Relaxed structures: Fd-3m Ge(100) on Fm-3m MgO(100)

1 cell of Ge(100) on 2 of MgO(100), with [01-1] along [001]; the film is strained by +4.6% and +4.6% in the plane and −4.2% along its normal. The learned potential PET-MAD placed the film on the substrate, for up to three pairs of terminations. DFT then relaxed up to 6 Å on each side of the interface, with the rest of the substrate held and the rest of the film rigid, and the same atoms of each slab alone.

The interface (Ge16H2Mg18O18), relaxed in r2SCAN+rVV10:
54
Lattice="2.9591 2.9591 0 -2.9591 2.9591 0 0 0 53.76" pbc="T T F"
O 1.477 1.479 6.908
Mg -0.003 2.959 6.924
Mg 2.956 2.959 6.924
O 1.477 4.438 6.908
Mg 1.477 1.479 9.012
O -0.003 2.958 9.031
O 2.956 2.959 9.031
Mg 1.477 4.439 9.012
O 1.478 1.479 11.124
Mg -0.002 2.959 11.107
Mg 2.957 2.959 11.107
O 1.478 4.438 11.124
O 0 0 13.207
Mg -1.48 1.48 13.207
Mg 1.48 1.48 13.207
O 0 2.959 13.207
Mg 0 0 15.299
O -1.48 1.48 15.299
O 1.48 1.48 15.299
Mg 0 2.959 15.299
O 0 0 17.392
Mg -1.48 1.48 17.392
Mg 1.48 1.48 17.392
O 0 2.959 17.392
Mg -0.001 0 19.492
O -1.48 1.48 19.493
O 1.48 1.479 19.491
Mg 0 2.959 19.492
O -0.001 0.001 21.594
Mg -1.482 1.482 21.58
O 0.001 2.958 21.597
Mg -1.478 4.438 21.602
O -1.476 4.436 23.643
Mg -0.016 0.017 23.711
Mg 0.007 2.953 23.714
O -1.467 1.468 23.769
Ge -1.94 1.941 25.966
Ge 0.261 2.699 26.945
Ge -1.241 4.202 28.36
Ge -2.756 2.757 29.745
Ge -1.275 1.277 31.121
Ge 0.204 2.756 32.477
Ge -1.275 4.236 33.833
Ge -2.755 2.756 35.189
Ge -1.275 1.277 36.545
Ge 0.204 2.756 37.901
Ge -1.275 4.236 39.256
Ge -2.755 2.756 40.612
Ge -1.272 1.28 41.974
Ge 0.208 2.759 43.341
Ge -1.27 4.24 44.694
Ge -2.756 2.767 46.014
H -0.657 0.667 46.934
H -1.913 1.913 46.954

The strained slab of Fd-3m Ge(100) alone (Ge16H2), relaxed in r2SCAN+rVV10:
18
Lattice="2.9591 2.9591 0 -2.9591 2.9591 0 0 0 34.56" pbc="T T F"
Ge -1.949 1.949 6.75
Ge 0.192 2.767 7.825
Ge -1.321 4.281 9.27
Ge -2.781 2.782 10.666
Ge -1.304 1.304 12.048
Ge 0.176 2.784 13.404
Ge -1.304 4.263 14.76
Ge -2.783 2.784 16.116
Ge -1.304 1.304 17.471
Ge 0.176 2.784 18.827
Ge -1.304 4.263 20.183
Ge -2.783 2.784 21.539
Ge -1.3 1.307 22.901
Ge 0.18 2.787 24.267
Ge -1.299 4.267 25.621
Ge -2.784 2.795 26.941
H -0.685 0.695 27.86
H 1.018 4.899 27.881
